Relaxed point defects in CaAgAsO4 (Cmcm)

Each is one defect in a periodic cell, named by the atoms that it adds and removes. Nearby atoms may have rearranged, and its site needn't be the most stable one. Unless it was free, the lattice is the bulk crystal's, which may come from another functional.

One O vacancy (Ag12As12Ca12O47, charge +1, atomic moments summing to 0.9 μB), loosely relaxed in r2SCAN:
83
Lattice="8.7516 -4.7065 0 0 9.4131 7.0672 0 -9.4131 7.0672" pbc="T T T"
Ag 2.911 -2.96 1.714
Ag 0.001 1.749 1.74
O 7.417 -5.059 1.787
As 5.896 -1.453 1.804
As 0.015 -1.416 1.827
O 1.363 -0.35 1.781
O 4.516 -0.44 1.819
O 0.029 -2.374 3.216
O 6.059 -2.433 3.178
O 2.732 2.264 3.183
Ca 8.75 -9.4 3.525
Ca 5.828 -4.734 3.549
Ca 2.935 -0.033 3.555
O 5.835 -7.027 3.886
O 3.01 -2.327 3.881
As 8.747 -3.26 5.142
O 7.22 0.402 5.242
O 4.475 -9.039 5.298
O 7.209 -9.018 5.285
As 5.834 -7.996 5.268
O 7.401 -4.371 5.291
O 1.547 -4.298 5.268
O 4.279 -4.346 5.311
As 2.932 -3.29 5.267
O 1.35 0.343 5.276
O 4.489 0.361 5.312
As 5.833 1.418 5.264
O 1.529 5.091 5.259
Ag 2.908 -6.482 5.353
Ag 5.879 -1.784 5.351
Ag 0.001 -1.73 5.405
Ag 2.856 2.922 5.351
O 5.831 -6.989 6.627
O 0.003 -6.943 6.59
O 2.905 -2.278 6.621
O 0.003 2.384 6.612
O 5.876 2.422 6.623
O 2.893 7.121 6.624
Ca 0.007 -4.679 7.032
Ca 8.746 -0.001 7.039
Ca 2.941 -9.438 7.073
Ca 5.827 -4.72 7.06
Ca 2.906 -0.003 7.053
Ca 5.834 4.693 7.066
O 5.851 -11.872 7.517
O 2.905 -7.18 7.524
O 5.804 -2.462 7.504
O 2.954 2.254 7.499
O 8.748 -7.117 7.557
O 0.009 6.956 7.563
Ag 0 1.88 8.732
O 7.266 -9.834 8.827
Ag 5.799 -7.657 8.781
O 1.477 -5.158 8.838
O 7.378 -5.003 8.821
Ag 2.952 -2.95 8.779
O 7.219 -0.455 8.818
O 4.472 -0.388 8.834
O 1.345 -0.294 8.824
Ag 5.845 1.747 8.784
O 1.531 4.257 8.815
O 4.278 4.32 8.839
As 2.865 -6.168 8.874
As 8.738 -6.04 8.861
O 4.23 -5.137 8.883
As 5.816 -1.449 8.856
As 2.932 3.259 8.857
O 5.807 -2.423 10.233
O 2.926 2.287 10.233
O 8.725 -6.971 10.271
Ca 0.001 -4.491 10.545
Ca 5.825 -4.713 10.608
Ca 2.92 -0.003 10.601
O 0 2.378 10.912
O 5.775 -7.021 10.952
O 2.898 -2.314 10.954
As 2.909 -3.294 12.329
As 0.004 1.437 12.32
O 4.266 -4.335 12.366
O 7.387 -4.302 12.361
Ag 5.845 -1.772 12.413
O 1.372 0.404 12.368
Ag 0.006 -1.718 12.493

One Ag vacancy (Ag11As12Ca12O48, charge -1), relaxed in r2SCAN:
83
Lattice="8.7516 -4.7065 0 0 9.4131 7.0672 0 -9.4131 7.0672" pbc="T T T"
O 7.357 -5.159 1.765
Ag 2.921 -2.931 1.762
As 0.001 -1.424 1.766
As 5.821 -1.433 1.765
O 1.396 -0.453 1.764
O 4.449 -0.398 1.765
O 8.75 -7.148 3.126
O 5.799 -2.418 3.133
O 2.942 2.287 3.136
Ca 0.006 -4.711 3.536
Ca 5.887 -4.682 3.525
Ca 8.743 -0.068 3.507
Ca 2.87 0.018 3.523
O 5.83 -6.968 3.946
O 2.917 -2.263 3.947
O 8.747 -2.259 4.005
O 4.462 -9.007 5.302
O 7.195 -9.014 5.298
As 5.831 -7.973 5.302
Ag 2.904 -6.46 5.301
O 1.557 -4.306 5.306
O 4.29 -4.303 5.294
O 7.389 -4.316 5.34
As 2.923 -3.267 5.301
Ag 0 -1.764 5.295
Ag 5.848 -1.753 5.294
O 1.362 0.39 5.333
O 4.464 0.406 5.295
O 7.197 0.399 5.301
As 0 1.443 5.331
As 5.833 1.44 5.298
Ag 2.905 2.951 5.302
O 1.558 5.104 5.291
O 0.001 -6.964 6.593
O 2.912 7.153 6.645
O 5.838 -6.981 6.666
O 2.928 -2.274 6.667
O 0.007 2.402 6.729
O 5.829 2.446 6.652
Ca 8.744 -9.482 7.091
Ca 2.869 -9.395 7.073
Ca 5.83 -4.711 7.071
Ca 2.916 0 7.066
Ca 0.007 4.701 7.062
Ca 5.887 4.73 7.073
O 5.8 -11.835 7.466
O 2.942 -7.131 7.465
O 0.002 -2.47 7.467
O 5.832 -2.427 7.469
O 2.931 2.279 7.474
O 8.75 2.262 7.476
O 7.169 -9.792 8.832
Ag 5.816 -7.667 8.834
As 8.751 -6.186 8.834
As 2.908 -6.147 8.832
O 1.561 -5.097 8.834
O 4.277 -5.103 8.832
O 7.383 -5.149 8.833
Ag 2.908 -2.961 8.829
As 5.835 -1.428 8.831
O 1.368 -0.443 8.831
O 4.469 -0.393 8.831
O 7.195 -0.384 8.831
Ag 0.005 1.726 8.832
Ag 5.851 1.778 8.833
As 2.932 3.281 8.834
O 1.57 4.322 8.833
O 4.298 4.316 8.833
O 0.002 -2.467 10.202
O 5.83 -2.424 10.194
O 2.929 2.281 10.195
Ca 5.831 -4.71 10.595
Ca 2.916 -0.002 10.597
O 0.006 2.401 10.935
O 5.841 -6.981 11
O 2.929 -2.278 10.993
O 7.387 -4.312 12.327
O 1.359 0.387 12.328
As 0 1.443 12.335
O 4.291 -4.301 12.371
As 2.922 -3.268 12.361
Ag 0.001 -1.765 12.375
Ag 5.85 -1.753 12.372

One Ca vacancy (Ag12As12Ca11O48, charge -2), relaxed in r2SCAN:
83
Lattice="8.7516 -4.7065 0 0 9.4131 7.0672 0 -9.4131 7.0672" pbc="T T T"
Ag 2.881 -2.95 1.706
Ag 0.009 1.954 1.667
As 8.734 -6.133 1.82
O 7.358 -5.121 1.766
As 5.787 -1.448 1.845
O 4.383 -0.471 1.753
O 1.344 -0.395 1.789
O 8.724 -7.117 3.194
O 5.774 -2.459 3.199
O 3.06 2.253 3.244
Ca 5.833 -4.709 3.535
Ca 2.92 0.004 3.525
Ca 8.744 -9.455 3.629
O 5.693 -6.96 3.813
O 2.983 -2.245 3.865
O 0.032 2.412 3.867
O 7.038 -9.021 5.069
O 1.668 -4.328 5.115
As 5.739 -7.949 5.184
As 2.967 -3.257 5.218
As 0.021 1.427 5.24
As 5.862 1.441 5.236
O 4.338 -8.927 5.297
O 7.411 -4.31 5.271
O 4.372 -4.234 5.308
O 1.396 0.414 5.295
O 4.502 0.396 5.283
O 7.23 0.406 5.295
O 1.547 5.115 5.291
Ag 8.739 -6.658 5.394
Ag 5.873 -1.755 5.356
Ag 2.898 2.959 5.373
Ag 2.666 -6.427 5.467
O 5.834 -6.924 6.525
O 0.016 -7.006 6.605
O 2.915 -2.235 6.57
O 0.002 2.456 6.587
O 5.835 2.454 6.593
O 2.916 7.158 6.595
Ca 2.885 -9.41 7.068
Ca 5.869 -4.707 7.06
Ca 2.938 -0.006 7.054
Ca 0.001 4.707 7.062
Ca 5.819 4.713 7.073
O 8.733 -7.113 7.523
O 5.837 -2.449 7.534
O 2.924 2.254 7.528
O 0.001 6.958 7.541
O 5.836 -11.884 7.561
O 2.921 -7.192 7.598
Ag 6.091 -7.692 8.654
Ag 2.69 -2.999 8.68
Ag 5.858 1.75 8.749
O 4.416 -5.192 8.83
As 0.018 -1.39 8.847
O 4.472 -0.397 8.84
O 7.208 -0.407 8.836
O 1.39 -0.348 8.822
Ag 0.01 1.784 8.758
O 1.525 4.301 8.829
O 4.253 4.313 8.842
As 3.016 -6.17 8.941
O 7.416 -5.031 8.865
As 5.836 -1.437 8.888
As 2.893 3.267 8.886
O 7.088 -9.792 9.009
O 1.717 -5.097 9.056
O 0.038 -2.345 10.244
O 5.83 -2.388 10.278
O 2.852 2.303 10.264
Ca 0.012 -4.663 10.497
Ca 5.848 -4.696 10.6
Ca 2.905 -0.009 10.593
O 5.903 -7.01 10.925
O 8.717 -2.358 10.95
O 2.927 -2.316 10.918
As 2.919 -3.266 12.308
As 8.736 -3.314 12.346
O 1.339 0.328 12.329
Ag 8.747 -6.488 12.437
O 7.365 -4.358 12.369
O 4.283 -4.306 12.356
Ag 6.067 -1.706 12.517

One As vacancy (Ag12As11Ca12O48, charge -5), loosely relaxed in r2SCAN:
83
Lattice="8.7516 -4.7065 0 0 9.4131 7.0672 0 -9.4131 7.0672" pbc="T T T"
O 7.39 -5.138 1.77
Ag 2.936 -2.978 1.763
Ag 8.722 -2.938 1.77
As 0.013 -1.457 1.774
As 5.788 -1.444 1.768
O 4.397 -0.462 1.766
O 1.365 -0.408 1.765
O 5.767 -2.468 3.119
O 0.011 -2.446 3.136
O 2.855 2.242 3.115
Ca 5.853 -4.736 3.542
Ca 2.928 0.014 3.53
Ca 8.721 0.001 3.548
O 5.898 -7.011 3.9
O 2.849 -2.267 3.883
O 8.698 -2.334 3.892
O 7.143 -9.095 5.238
O 1.596 -4.396 5.231
O 4.267 -4.293 5.16
O 1.38 0.41 5.239
O 4.477 0.44 5.246
Ag 2.929 2.944 5.246
O 4.475 -8.978 5.343
As 5.859 -7.955 5.311
O 7.355 -4.287 5.283
As 2.889 -3.269 5.252
As 8.747 -3.286 5.293
Ag -0.001 -1.829 5.308
Ag 5.816 -1.752 5.258
As 5.864 1.457 5.268
Ag 2.926 -6.468 5.353
O 7.147 0.317 5.351
O 1.602 5.014 5.367
O 5.776 -6.928 6.621
O 3.003 -2.298 6.602
O 0.052 2.462 6.593
O 8.693 -11.757 6.712
O 5.9 2.413 6.671
O 2.844 7.148 6.711
Ca 8.714 -9.427 7.042
Ca 3.018 -0.003 7.043
Ca 2.93 -9.398 7.067
Ca 5.672 -4.636 7.069
Ca 0.023 4.638 7.072
Ca 5.858 4.679 7.061
O 0.007 -2.625 7.215
O 5.825 -2.323 7.418
O 3.081 2.356 7.424
O 5.765 -11.884 7.487
O 2.854 -7.174 7.483
O 0.005 6.957 7.486
O 7.159 -9.872 8.832
Ag 7.215 -6.949 8.841
As 2.829 -6.145 8.831
O 1.385 -5.255 8.83
O 4.107 -5.06 8.831
O 6.773 -4.654 8.835
Ag 8.74 -4.421 8.828
Ag 1.577 -2.278 8.83
As 5.916 -1.423 8.833
O 7.315 -0.421 8.827
O 4.632 -0.298 8.834
O 1.957 0.051 8.826
Ag 5.845 1.745 8.817
As 2.97 3.265 8.833
O 1.593 4.289 8.832
O 4.315 4.356 8.834
O 5.838 -2.32 10.25
O 3.074 2.357 10.243
O 0.038 -2.606 10.472
Ca 5.669 -4.634 10.599
Ca 3.007 -0.008 10.619
Ca 0.018 4.64 10.587
O 5.792 -6.94 11.016
O 3.027 -2.307 11.059
O 0.059 2.465 11.079
O 7.353 -4.287 12.38
As 2.895 -3.271 12.412
As 8.745 -3.29 12.374
Ag 0.015 -1.837 12.388
Ag 5.805 -1.75 12.413
O 1.379 0.407 12.427
O 4.269 -4.3 12.514

One As vacancy (Ag12As11Ca12O48, charge -4, atomic moments summing to 0.9 μB), relaxed in r2SCAN:
83
Lattice="8.7516 -4.7065 0 0 9.4131 7.0672 0 -9.4131 7.0672" pbc="T T T"
O 7.371 -5.168 1.771
Ag 2.93 -2.952 1.773
Ag 8.718 -2.998 1.763
As 0.002 -1.48 1.776
As 5.781 -1.433 1.769
O 1.355 -0.429 1.764
O 4.395 -0.448 1.767
O 5.766 -2.453 3.124
O 2.866 2.267 3.124
O 0.004 -2.447 3.155
Ca 2.914 0.025 3.522
Ca 5.841 -4.724 3.55
Ca 8.725 -0.123 3.565
O 5.879 -6.993 3.931
O 8.699 -2.412 3.876
O 2.849 -2.247 3.911
O 4.242 -4.277 5.189
O 4.498 0.459 5.205
As 5.883 1.475 5.228
O 7.17 -9.058 5.252
As 5.868 -7.939 5.339
Ag 2.904 -6.452 5.345
O 1.56 -4.347 5.259
O 7.357 -4.325 5.311
As 8.746 -3.32 5.303
As 2.874 -3.244 5.281
Ag 5.834 -1.736 5.262
O 1.374 0.367 5.269
O 7.179 0.353 5.333
Ag 2.909 2.959 5.259
O 1.574 5.057 5.346
O 4.49 -8.966 5.373
Ag 8.733 -6.492 5.386
O 2.942 -2.276 6.641
O 5.888 2.442 6.621
O 0.051 2.467 6.57
O 8.693 -11.823 6.72
O 5.833 -6.923 6.664
O 2.845 7.158 6.699
Ca 8.704 -9.535 7.029
Ca 3.063 0.034 7.043
Ca 2.919 -9.393 7.069
Ca 5.653 -4.622 7.076
Ca 0.033 4.645 7.077
Ca 5.852 4.698 7.054
O 8.714 -7.41 7.292
O 5.822 -2.313 7.42
O 3.066 2.37 7.429
O 5.769 -11.864 7.48
O 2.864 -7.156 7.478
O 8.748 2.242 7.476
O 7.162 -9.869 8.839
As 2.832 -6.133 8.83
O 1.38 -5.256 8.825
O 4.094 -5.029 8.829
O 6.79 -4.734 8.832
Ag 1.535 -2.322 8.819
As 5.923 -1.399 8.828
O 7.326 -0.412 8.824
O 4.654 -0.259 8.83
O 1.967 -0.023 8.821
Ag 0.004 0.269 8.822
Ag 5.878 1.78 8.807
As 2.97 3.288 8.834
O 1.598 4.314 8.832
O 4.319 4.369 8.833
Ag 7.302 -7 8.889
O 5.836 -2.309 10.239
O 3.057 2.372 10.241
O 0.057 -2.7 10.424
Ca 5.648 -4.611 10.584
Ca 3.048 0.027 10.611
Ca 0.024 4.65 10.582
O 5.87 -6.941 10.95
O 2.985 -2.279 11.039
O 0.057 2.472 11.094
O 7.356 -4.323 12.348
Ag 0.007 -1.786 12.328
As 8.744 -3.317 12.358
As 2.886 -3.249 12.394
Ag 5.816 -1.733 12.403
O 1.372 0.37 12.394
O 4.253 -4.286 12.489

One interstitial O atom (Ag12As12Ca12O49, charge -2), loosely relaxed in r2SCAN:
85
Lattice="8.7516 -4.7065 0 0 9.4131 7.0672 0 -9.4131 7.0672" pbc="T T T"
Ag 2.968 -2.966 1.544
O 7.438 -5.056 1.671
As 5.926 -1.402 1.712
As 0.025 -1.417 1.762
O 1.401 -0.408 1.822
O 4.545 -0.398 1.834
Ag 0.053 1.764 1.933
O 6.038 -2.434 3.043
O 8.635 -7.07 3.147
O 2.922 1.954 3.158
Ca 5.909 -4.709 3.487
Ca 8.702 0.026 3.532
O 2.983 -2.645 3.631
Ca 2.911 -0.38 3.767
O 5.803 -6.986 3.955
O 8.727 -2.174 4.109
O 1.482 -4.322 5.02
O 4.372 -4.318 5.026
Ag 5.685 -1.768 5.19
Ag 2.871 2.869 5.213
O 7.249 -8.963 5.33
As 5.871 -7.948 5.344
Ag 2.955 -6.391 5.32
As 2.919 -3.354 5.275
Ag 0.104 -1.724 5.342
O 7.235 0.43 5.333
O 1.58 5.104 5.267
O 4.51 -9.008 5.356
O 7.299 -4.258 5.362
As 8.663 -3.235 5.42
O 4.518 0.435 5.402
O 1.29 0.469 5.403
As 5.871 1.466 5.361
O 2.8 -1.731 5.876
O 5.841 -6.929 6.684
O 5.913 2.472 6.718
O 0.043 -6.966 6.752
O 8.661 -2.275 6.812
O 2.944 -4.023 7.009
Ca 0.024 4.695 7.048
Ca 0.46 -4.67 7.069
Ca 5.389 -4.661 7.063
Ca 2.885 0.042 7.139
Ca 5.836 4.748 7.062
Ca 2.986 -9.405 7.164
O 5.824 -11.793 7.4
O 5.703 -2.376 7.418
O 2.922 2.313 7.423
O 2.956 -7.165 7.501
O 0.066 -2.431 7.523
O 0.074 6.965 7.49
O 7.283 -9.769 8.736
O 7.372 -5.099 8.826
As 5.798 -1.416 8.795
O 7.163 -0.378 8.764
As 2.918 3.271 8.815
O 4.322 4.249 8.798
O 1.536 4.274 8.796
Ag 5.91 -7.654 8.866
As 8.747 -6.116 8.86
Ag 2.911 -3.002 8.862
Ag 8.673 -2.952 8.944
O 1.357 -0.366 8.911
O 4.45 -0.364 8.894
Ag 5.841 1.782 8.868
As 2.942 -6.324 8.97
O 1.534 -5.364 9.077
O 4.339 -5.354 9.09
O 5.878 -2.428 10.15
O 8.741 -7.097 10.242
O 2.898 2.263 10.17
Ca 8.709 0.043 10.541
Ca 5.91 -4.702 10.623
Ca 2.938 0.027 10.665
O 2.944 -2.287 10.92
O 5.879 -6.951 11.07
O 8.746 -2.241 11.081
O 4.313 -4.293 12.342
As 2.942 -3.278 12.292
Ag 5.977 -1.694 12.309
O 7.436 -4.289 12.417
Ag 0.028 -1.729 12.405
O 1.409 0.433 12.428
As 0.043 1.473 12.449
O 2.924 -2.222 13.609

One interstitial O atom (Ag12As12Ca12O49, charge -1, atomic moments summing to 0.9 μB), loosely relaxed in r2SCAN:
85
Lattice="8.7516 -4.7065 0 0 9.4131 7.0672 0 -9.4131 7.0672" pbc="T T T"
Ag 2.982 -2.943 1.628
O 7.454 -5.051 1.686
As 5.914 -1.414 1.721
As 0.029 -1.426 1.761
O 1.432 -0.448 1.81
O 4.506 -0.438 1.823
Ag 0.066 1.763 1.909
O 8.663 -7.085 3.145
O 5.996 -2.435 3.063
O 2.917 2.001 3.155
Ca 5.925 -4.715 3.492
Ca 8.696 0.024 3.542
O 2.97 -2.606 3.682
Ca 2.917 -0.289 3.737
O 5.821 -6.999 3.946
O 8.719 -2.197 4.082
O 1.492 -4.345 5.033
O 4.359 -4.346 5.037
Ag 5.737 -1.76 5.218
Ag 2.871 2.897 5.216
O 4.504 -9.01 5.341
O 7.247 -8.984 5.336
As 5.872 -7.964 5.336
Ag 2.954 -6.42 5.324
As 2.921 -3.397 5.314
Ag 0.057 -1.728 5.336
O 7.218 0.415 5.335
O 1.575 5.104 5.276
O 7.311 -4.274 5.368
As 8.672 -3.243 5.408
O 4.502 0.443 5.387
O 1.298 0.457 5.386
As 5.864 1.463 5.357
O 2.834 -1.761 5.867
O 2.933 7.152 6.596
O 0.042 -6.98 6.741
O 5.849 -6.95 6.682
O 5.901 2.459 6.723
O 8.673 -2.279 6.797
O 2.944 -4.001 7.039
Ca 0.014 4.697 7.048
Ca 2.979 -9.392 7.135
Ca 0.371 -4.687 7.061
Ca 5.48 -4.683 7.064
Ca 2.886 0.077 7.123
Ca 5.855 4.738 7.054
O 5.826 -11.811 7.415
O 5.693 -2.397 7.425
O 2.924 2.351 7.426
O 2.954 -7.147 7.505
O 0.092 -2.436 7.509
O 0.068 6.964 7.485
O 7.258 -9.768 8.75
O 7.376 -5.105 8.802
As 0 -1.414 8.847
As 5.794 -1.424 8.796
O 7.155 -0.385 8.763
As 2.922 3.313 8.812
O 4.302 4.334 8.8
O 1.561 4.353 8.799
Ag 5.881 -7.659 8.869
Ag 2.914 -3.018 8.886
Ag 8.699 -2.946 8.928
O 1.37 -0.378 8.89
O 4.431 -0.388 8.874
Ag 5.824 1.781 8.864
As 2.937 -6.286 8.961
O 1.54 -5.305 9.068
O 4.324 -5.298 9.082
O 8.747 -7.102 10.227
O 5.862 -2.431 10.154
O 2.908 2.298 10.16
Ca 8.693 0.03 10.544
Ca 5.918 -4.705 10.623
Ca 2.936 0.039 10.647
O 2.938 -2.284 10.947
O 5.882 -6.957 11.065
O 8.748 -2.254 11.064
O 4.315 -4.298 12.346
As 2.943 -3.284 12.316
Ag 5.958 -1.714 12.319
O 7.441 -4.301 12.408
Ag 0.033 -1.74 12.395
O 1.414 0.431 12.413
As 0.043 1.462 12.433

One interstitial Ag atom (Ag13As12Ca12O48, charge +1), loosely relaxed in r2SCAN:
85
Lattice="8.7516 -4.7065 0 0 9.4131 7.0672 0 -9.4131 7.0672" pbc="T T T"
Ag 8.707 -2.955 1.64
As 5.809 -1.495 1.75
As 8.717 -6.125 1.785
O 7.371 -5.068 1.789
O 4.422 -0.46 1.761
O 1.337 -0.384 1.779
Ag 2.888 -2.956 1.895
O 5.781 -2.454 3.126
O 0.006 -2.426 3.135
O 2.862 2.331 3.134
Ca 5.799 -4.723 3.545
Ca 2.873 0.036 3.538
Ca 0.17 4.598 3.615
O 5.846 -7.007 3.77
O 8.727 -2.344 3.836
O 2.913 -2.202 4.028
As 5.845 -7.951 5.151
As 8.737 -3.269 5.248
O 7.186 -9.001 5.253
O 4.448 -8.939 5.291
Ag 2.843 -6.419 5.283
O 1.543 -4.278 5.309
O 4.272 -4.285 5.322
O 7.376 -4.301 5.292
Ag 0.011 -1.739 5.295
Ag 5.834 -1.735 5.275
O 1.356 0.413 5.297
O 4.463 0.401 5.317
O 7.202 0.483 5.294
Ag 2.937 2.96 5.327
O 1.573 5.112 5.341
As 2.914 -3.244 5.358
As 5.796 1.46 5.409
O 5.89 -6.806 6.405
O 8.731 -11.638 6.563
O 8.74 -2.201 6.557
O 2.909 -2.297 6.754
O 5.791 2.428 6.774
O 2.914 7.088 6.761
Ca 2.69 -9.507 6.988
Ca 8.743 -9.382 7.033
Ca 5.859 -4.635 7.072
Ca 2.908 0.002 7.051
Ca 8.749 0.043 7.092
Ca 5.83 4.702 7.067
O 5.836 -11.851 7.431
O 5.865 -2.389 7.444
O 2.755 -7.133 7.472
O 8.736 -7.113 7.473
O 2.888 2.276 7.476
O 8.724 2.32 7.467
Ag 4.926 -7.932 7.938
Ag 8.739 -2.906 8.717
O 7.216 -9.899 8.818
As 2.851 -6.1 8.829
O 4.266 -5.14 8.773
O 1.526 -5.027 8.82
As 0.046 -1.389 8.817
As 5.829 -1.41 8.817
O 4.451 -0.395 8.807
O 7.206 -0.396 8.841
O 1.379 -0.331 8.802
Ag 5.836 1.715 8.802
As 2.913 3.29 8.825
O 1.542 4.322 8.824
O 4.26 4.346 8.816
O 7.392 -5.12 8.875
Ag 2.949 -2.905 8.939
Ag 6.744 -7.947 9.689
O 0.136 -2.405 10.192
O 5.778 -2.407 10.176
O 2.913 2.315 10.203
Ca 5.794 -4.646 10.578
Ca 2.92 0.048 10.566
Ca 0.019 4.709 10.588
O 8.697 -2.282 10.903
O 2.927 -2.212 11.102
O 5.734 -6.831 11.202
O 7.346 -4.29 12.341
As 8.699 -3.245 12.283
Ag 5.804 -1.725 12.339
O 1.311 0.416 12.285
Ag 8.723 -6.432 12.375
O 4.291 -4.293 12.376
As 2.933 -3.259 12.427

One interstitial Ca atom (Ag12As12Ca13O48, charge +2), loosely relaxed in r2SCAN:
85
Lattice="8.7516 -4.7065 0 0 9.4131 7.0672 0 -9.4131 7.0672" pbc="T T T"
As 8.705 -6.079 1.625
As 5.863 -1.3 1.64
O 1.316 -0.329 1.645
O 7.36 -5.027 1.685
Ag 2.903 -2.908 1.676
Ag 8.688 -2.897 1.674
O 4.497 -0.245 1.734
O 5.978 -2.379 2.941
O 8.724 -7.126 2.95
O 3.063 2.29 3.068
Ca 2.641 0.109 3.425
Ca 5.852 -4.638 3.461
O 2.786 -2.244 3.863
O 0.145 2.415 3.859
O 5.887 -6.865 3.953
Ag 4.877 -1.34 4.455
Ag 8.657 -6.439 5.122
O 4.444 -8.917 5.227
O 4.261 -4.229 5.181
As 2.861 -3.25 5.248
O 1.572 5.136 5.241
O 7.205 -8.933 5.264
As 5.829 -7.915 5.27
Ag 2.906 -6.439 5.267
O 1.523 -4.294 5.272
O 7.377 -4.183 5.264
O 1.354 0.362 5.308
O 7.22 0.525 5.286
O 4.428 0.612 5.322
As 0.052 1.46 5.25
Ag 2.95 3.004 5.262
As 5.853 1.59 5.355
Ag 6.697 -1.397 6.213
O 0.011 -6.915 6.608
O 2.962 -2.227 6.59
O 0.112 2.498 6.603
O 2.948 7.164 6.586
O 5.819 -6.993 6.682
O 5.855 2.516 6.747
Ca 5.793 -4.682 6.939
Ca 2.874 -9.398 6.967
Ca 0.017 -4.652 7.015
Ca 5.811 4.807 7.006
Ca 2.898 0.058 7.069
Ca 0.209 4.885 7.095
O 0.056 -2.371 7.309
O 8.751 2.413 7.285
O 5.864 -11.718 7.374
O 2.934 -7.138 7.433
O 2.919 2.337 7.447
O 5.79 -2.573 7.754
As 8.73 -6.147 8.711
O 7.229 -5.321 8.748
O 7.135 -9.556 8.767
As 2.929 -6.12 8.778
O 4.387 -5.22 8.767
O 1.594 -5.063 8.806
Ag 2.905 -2.899 8.751
O 4.451 -0.351 8.826
O 7.199 -0.394 8.805
O 1.27 -0.322 8.792
Ag 0.109 1.827 8.791
As 2.959 3.327 8.814
O 4.294 4.398 8.789
Ca 5.754 -7.527 8.88
Ag 5.851 1.808 8.89
O 1.584 4.357 8.856
As 5.805 -1.379 8.967
O 8.711 -7.211 10.027
O 2.975 2.324 10.168
O 5.785 -2.28 10.375
Ca 0.049 -4.708 10.577
Ca 5.867 -4.545 10.555
Ca 8.736 0.03 10.575
Ca 2.88 0.055 10.563
O 2.867 -2.243 10.91
O 8.739 -2.249 10.941
O 5.896 -6.851 11.051
Ag 0.011 -1.682 12.145
O 4.284 -4.278 12.275
O 7.389 -4.267 12.338
As 2.934 -3.231 12.277
As 8.741 -3.221 12.321
O 1.351 0.445 12.313
Ag 5.827 -1.616 12.409

One interstitial As atom (Ag12As13Ca12O48, charge +3), loosely relaxed in r2SCAN:
85
Lattice="8.7516 -4.7065 0 0 9.4131 7.0672 0 -9.4131 7.0672" pbc="T T T"
Ag 2.953 -2.986 1.388
O 7.444 -5.106 1.789
As 0.059 -1.428 1.832
As 5.804 -1.442 1.768
O 1.409 -0.374 1.763
O 4.44 -0.41 1.773
Ag 0.003 1.74 1.889
O 5.87 -2.481 3.087
O 0.037 -2.369 3.229
O 2.873 2.283 3.32
Ca 0.105 -4.652 3.545
Ca 5.911 -4.748 3.543
O 2.971 -2.485 3.541
Ca 2.922 -0.126 3.582
Ca 8.631 0.05 3.571
O 5.807 -7.07 3.763
O 8.747 -2.207 4.016
As 3.006 -3.278 5.011
O 7.16 -9.076 5.188
As 5.825 -7.996 5.164
Ag 5.852 -1.756 5.205
O 4.455 -9.02 5.27
O 4.334 -4.325 5.26
O 7.419 -4.294 5.322
O 1.592 -4.222 5.334
O 1.38 0.41 5.307
O 4.474 0.393 5.319
As 5.847 1.396 5.253
As 0.03 1.458 5.343
O 1.609 5.049 5.296
Ag 2.92 -6.392 5.447
Ag 8.726 -6.432 5.388
O 7.206 0.366 5.388
Ag 2.949 2.877 5.502
O 3.051 -2.04 6.176
O 5.906 -6.961 6.501
O 5.854 2.526 6.513
O 0.045 2.395 6.749
O 0.212 -7.006 6.764
Ca 8.468 -9.526 7.016
Ca 5.938 -4.734 7.009
Ca 2.94 -9.276 7.1
Ca 2.921 0.045 7.054
Ca 0.054 4.673 7.077
Ca 5.888 4.741 7.183
O 5.85 -11.79 7.427
O 5.837 -2.433 7.403
O 8.629 -7.184 7.6
O 2.997 2.229 7.637
O 0.061 6.924 7.578
O 3.257 -6.921 7.661
Ag 2.03 -3.228 7.724
Ag 5.882 1.824 8.649
Ag 5.77 -7.675 8.656
As 5.901 -1.394 8.713
O 1.393 -0.456 8.824
O 1.584 4.335 8.828
O 7.153 -9.79 8.864
As 8.727 -6.115 8.932
O 1.508 -5.082 8.918
O 7.378 -5.065 8.881
O 7.277 -0.473 8.906
O 4.502 -0.436 8.855
Ag 0.131 1.776 8.927
As 2.945 3.305 8.938
O 4.316 4.317 8.898
As 2.855 -6.118 9.072
As 3.828 -3.053 9.33
O 4.179 -4.866 9.381
O 5.559 -2.607 10.021
O 0.024 -2.33 10.343
O 2.82 2.376 10.344
Ca 2.906 0.117 10.593
Ca 6.127 -4.938 10.833
O 3.003 -2.559 10.815
O 5.882 -7.166 10.86
O 8.57 -2.251 11.091
Ag 5.863 -1.746 12.315
O 1.425 0.446 12.334
O 4.396 -4.287 12.4
As 2.974 -3.378 12.393
As 0.054 1.459 12.441
O 7.465 -4.301 12.55
Ag 0.075 -1.75 12.539
O 2.915 -2.096 13.456
